Relaxed structures: R-3 ZnGeO3(0001) on P42/nmc HfO2(001)

3 cells of ZnGeO3(0001) on 5 of HfO2(001), with [1-210] along [110]; the film is strained by +1.5% and −2.3% in the plane and +0.4% along its normal. The learned potential PET-MAD placed the film on the substrate, for up to three pairs of terminations. DFT then relaxed up to 6 Å on each side of the interface, with the rest of the substrate held and the rest of the film rigid, and the same atoms of each slab alone.

The interface (24 Ge, 35 Hf, 142 O and 24 Zn atoms), relaxed in r2SCAN+rVV10:
225
Lattice="3.5642 3.5642 0 -10.6927 7.1284 0 0 0 50.4" pbc="T T F"
O -1.809 3.572 7.059
O 1.755 3.572 7.059
O -8.937 7.136 7.059
O -5.373 7.136 7.059
O -1.809 7.136 7.059
Hf -1.805 1.789 8.003
Hf 1.76 1.789 8.003
Hf -5.369 5.354 8.003
Hf -1.805 5.354 8.003
Hf -5.369 8.918 8.003
O -0.022 1.791 8.936
O -7.15 5.355 8.936
O -3.586 5.355 8.936
O -0.022 5.355 8.936
O -7.15 8.92 8.936
O -1.803 3.571 9.668
O 1.761 3.571 9.668
O -8.932 7.135 9.668
O -5.367 7.135 9.668
O -1.803 7.135 9.668
Hf -3.588 3.565 10.641
Hf -0.024 3.565 10.641
Hf 3.541 3.565 10.641
Hf -7.152 7.129 10.641
Hf -3.588 7.129 10.641
O -0.004 1.783 11.639
O -7.133 5.347 11.639
O -3.569 5.347 11.639
O -0.004 5.347 11.639
O -7.133 8.911 11.639
O -5.345 3.565 12.237
O -1.78 3.564 12.237
O 1.784 3.564 12.237
O -8.909 7.129 12.237
O -5.345 7.129 12.237
Hf -1.782 1.782 13.251
Hf 1.782 1.782 13.251
Hf -5.346 5.346 13.251
Hf -1.782 5.346 13.251
Hf -5.346 8.911 13.251
O 0 1.782 14.289
O -7.128 5.346 14.289
O -3.564 5.346 14.289
O 0 5.346 14.289
O -7.128 8.911 14.289
O -5.346 3.564 14.789
O -1.782 3.564 14.789
O 1.782 3.564 14.789
O -8.911 7.129 14.789
O -5.346 7.128 14.789
Hf 0 0 15.827
Hf -3.564 3.564 15.827
Hf 0 3.564 15.827
Hf -7.128 7.128 15.827
Hf -3.564 7.128 15.827
O 0 1.782 16.865
O -7.128 5.346 16.865
O -3.564 5.346 16.865
O 0 5.346 16.865
O -7.128 8.911 16.865
O -5.346 3.564 17.365
O -1.782 3.564 17.365
O 1.782 3.564 17.365
O -8.911 7.129 17.365
O -5.346 7.128 17.365
Hf -1.782 1.782 18.403
Hf 1.782 1.782 18.403
Hf -5.346 5.346 18.403
Hf -1.782 5.346 18.403
Hf -5.346 8.911 18.403
O -7.15 8.677 19.35
O 0.043 1.938 19.433
O -3.565 5.258 19.415
O -0.017 5.285 19.399
O -7.13 5.403 19.415
O -9.006 7.086 19.996
O -5.29 7.081 20.003
O -1.818 7.1 19.961
O -1.822 3.458 20.115
O 1.922 3.737 20.088
Hf 0.031 3.661 20.919
Hf -7.148 7.161 20.934
Hf -3.657 3.538 21.017
Hf -3.56 7.079 21.04
Hf 0.091 0.289 21.202
O -7.138 5.329 21.947
O -6.993 9.03 21.887
O 0.6 2.079 21.97
O -3.258 5.274 21.956
O -0.212 5.324 21.971
O -5.29 7.034 22.634
O -8.716 7.206 22.647
O -5.282 3.667 22.674
O 2.328 3.942 23.106
O -1.552 3.391 23.251
Hf -5.214 8.913 23.461
Hf -8.549 9.075 23.516
Hf -1.75 5.341 23.618
Hf -5.369 5.344 23.727
Hf -1.492 1.884 24.488
O -3.571 5.459 24.529
O -6.857 8.768 24.506
O -7.176 5.092 24.623
O -0.037 5.637 24.631
O 0.59 1.897 24.731
Zn -3.558 2.856 26.458
Zn -4.516 7.674 26.489
Zn 1.307 1.663 26.572
O -1.643 2.284 26.579
O 0.037 0.301 27.036
O -5.834 6.332 27.035
O 0.89 3.476 27.068
O -1.208 5.038 27.056
O -8.603 5.843 27.08
O -2.767 7.208 27.057
O -7.617 8.441 27.133
O -3.845 4.573 27.154
Ge 2.16 4.497 27.933
Ge -2.633 5.659 28.045
Ge -7.352 6.866 27.999
Ge -0.534 3.801 28.225
Ge -5.361 4.858 28.179
Ge -6.553 9.61 28.19
O -0.408 2.153 28.994
O 0.696 4.849 29.107
O 2.628 3.123 29.208
O -2.067 4.231 29.204
O -6.851 5.435 29.156
O -4.102 5.907 29.191
O -1.607 6.831 29.188
O -8.864 7.099 29.184
O -6.339 8.033 29.18
Zn 1.379 1.726 29.93
Zn -3.396 2.977 29.983
Zn -4.568 7.671 29.951
Zn 2.182 4.41 30.887
Zn -2.571 5.628 30.894
Zn -7.328 6.803 30.875
O 0.397 0.508 31.665
O -1.865 2.607 31.669
O 0.911 3.074 31.653
O -3.841 4.262 31.653
O -0.791 5.26 31.665
O -5.543 6.449 31.665
O -3.053 7.359 31.669
O -7.806 8.547 31.669
O -5.029 9.015 31.653
Ge -0.594 3.661 32.578
Ge -5.346 4.849 32.578
Ge -6.534 9.601 32.578
Ge 1.411 1.663 32.868
Ge -3.342 2.851 32.868
Ge -4.53 7.603 32.868
O -0.096 2.248 33.792
O 2.684 2.717 33.779
O -4.848 3.436 33.792
O -2.069 3.905 33.779
O 0.419 4.815 33.781
O -6.821 5.093 33.779
O -4.333 6.003 33.781
O -9.085 7.191 33.781
O -6.036 8.188 33.792
Zn 2.197 4.47 34.574
Zn -2.555 5.658 34.574
Zn -7.307 6.846 34.574
Zn -0.588 3.626 35.491
Zn -5.341 4.814 35.491
Zn -6.529 9.566 35.491
O 0.115 0.626 36.285
O -1.861 2.282 36.269
O 1.189 3.28 36.281
O -3.563 4.468 36.281
O -1.073 5.379 36.285
O -8.315 5.657 36.281
O -5.826 6.567 36.285
O -3.049 7.035 36.269
O -7.801 8.223 36.269
Ge 1.386 1.681 37.194
Ge -3.366 2.869 37.194
Ge -4.554 7.621 37.194
Ge 2.203 4.435 37.484
Ge -2.55 5.623 37.484
Ge -7.302 6.811 37.484
O -0.089 1.925 38.395
O 2.4 2.835 38.397
O -2.353 4.023 38.397
O 0.696 5.02 38.408
O -7.105 5.211 38.397
O -4.056 6.208 38.408
O -1.277 6.677 38.395
O -8.808 7.396 38.408
O -6.029 7.865 38.395
Zn -0.571 3.671 39.198
Zn -5.324 4.859 39.198
Zn -6.512 9.611 39.198
Zn 1.427 1.598 40.085
Zn -3.325 2.786 40.085
Zn -4.513 7.538 40.085
O 0.159 0.259 40.894
O -1.574 2.409 40.934
O 0.965 3.327 40.92
O -3.787 4.515 40.92
O -1.029 5.011 40.894
O -8.539 5.703 40.92
O -5.781 6.2 40.894
O -2.762 7.161 40.934
O -7.515 8.349 40.934
Ge 2.225 4.388 41.913
Ge -2.527 5.576 41.913
Ge -7.28 6.764 41.913
Ge -0.526 3.577 42.067
Ge -5.279 4.766 42.067
Ge -6.467 9.518 42.067
O -0.334 2.017 43.032
O 2.767 2.968 43.036
O -1.986 4.156 43.036
O 0.714 4.587 43.028
O -6.738 5.344 43.036
O -4.039 5.775 43.028
O -1.523 6.769 43.032
O -8.791 6.963 43.028
O -6.275 7.957 43.032
Zn 1.48 1.635 43.321
Zn -3.272 2.823 43.321
Zn -4.46 7.575 43.321

The strained slab of R-3 ZnGeO3(0001) alone (24 Ge, 72 O and 24 Zn atoms), relaxed in r2SCAN+rVV10:
120
Lattice="3.5642 3.5642 0 -10.6927 7.1284 0 0 0 30.24" pbc="T T F"
Zn 1.301 1.695 6.83
Zn -3.451 2.883 6.83
Zn -4.639 7.635 6.83
O 0.012 0.363 7.115
O -1.638 2.502 7.119
O 0.876 3.496 7.123
O -3.877 4.684 7.123
O -1.177 5.115 7.116
O -8.629 5.873 7.122
O -5.928 6.305 7.116
O -2.826 7.254 7.12
O -7.58 8.443 7.12
Ge 2.116 4.505 8.083
Ge -2.636 5.693 8.084
Ge -7.389 6.882 8.083
Ge -0.634 3.695 8.238
Ge -5.387 4.884 8.238
Ge -6.575 9.635 8.238
O -0.4 2.111 9.218
O 0.626 4.756 9.233
O -4.125 5.944 9.234
O -1.587 6.863 9.218
O -8.878 7.133 9.233
O -6.34 8.051 9.217
O 2.621 3.072 9.256
O -2.131 4.26 9.257
O -6.885 5.448 9.255
Zn 1.353 1.736 10.067
Zn -3.398 2.924 10.068
Zn -4.587 7.676 10.067
Zn 2.164 4.421 10.954
Zn -2.588 5.609 10.954
Zn -7.341 6.797 10.954
O 0.896 3.069 11.742
O -3.857 4.257 11.742
O -5.045 9.01 11.742
O 0.382 0.503 11.754
O -1.881 2.602 11.759
O -0.807 5.255 11.754
O -5.559 6.443 11.754
O -3.069 7.354 11.759
O -7.822 8.542 11.759
Ge -0.61 3.656 12.667
Ge -5.362 4.844 12.667
Ge -6.55 9.596 12.667
Ge 1.395 1.657 12.957
Ge -3.357 2.846 12.957
Ge -4.545 7.598 12.957
O -0.111 2.243 13.881
O 2.668 2.712 13.868
O -4.864 3.431 13.881
O -2.085 3.9 13.868
O 0.404 4.81 13.87
O -6.837 5.088 13.868
O -4.349 5.998 13.87
O -9.101 7.186 13.87
O -6.052 8.183 13.881
Zn 2.181 4.465 14.663
Zn -2.571 5.653 14.663
Zn -7.323 6.841 14.663
Zn -0.604 3.621 15.58
Zn -5.357 4.809 15.58
Zn -6.545 9.561 15.58
O 0.099 0.621 16.374
O -1.877 2.277 16.358
O 1.174 3.275 16.37
O -3.579 4.463 16.37
O -1.089 5.374 16.374
O -8.331 5.651 16.37
O -5.841 6.562 16.374
O -3.065 7.029 16.358
O -7.817 8.218 16.358
Ge 1.371 1.676 17.283
Ge -3.382 2.864 17.283
Ge -4.57 7.616 17.283
Ge 2.187 4.43 17.573
Ge -2.565 5.618 17.573
Ge -7.318 6.806 17.573
O -0.104 1.92 18.484
O 2.384 2.83 18.486
O -2.368 4.018 18.486
O 0.681 5.015 18.497
O -7.121 5.206 18.486
O -4.072 6.203 18.497
O -1.292 6.672 18.484
O -8.824 7.391 18.497
O -6.045 7.86 18.484
Zn -0.587 3.666 19.287
Zn -5.34 4.854 19.287
Zn -6.528 9.606 19.287
Zn 1.411 1.593 20.174
Zn -3.341 2.781 20.174
Zn -4.529 7.533 20.174
O 0.143 0.254 20.983
O -1.59 2.404 21.023
O 0.95 3.322 21.009
O -3.803 4.51 21.009
O -1.045 5.006 20.983
O -5.797 6.195 20.983
O -2.778 7.156 21.023
O -7.53 8.344 21.023
O -4.991 9.263 21.009
Ge 2.209 4.383 22.002
Ge -2.543 5.571 22.002
Ge -7.296 6.759 22.002
Ge -0.542 3.572 22.157
Ge -5.294 4.76 22.157
Ge -6.482 9.513 22.157
O -0.35 2.012 23.12
O 2.751 2.963 23.125
O -2.001 4.151 23.125
O 0.698 4.581 23.117
O -6.754 5.339 23.125
O -4.054 5.769 23.117
O -1.538 6.764 23.12
O -8.807 6.958 23.117
O -6.291 7.952 23.12
Zn 1.464 1.629 23.411
Zn -3.288 2.817 23.411
Zn -4.476 7.57 23.411
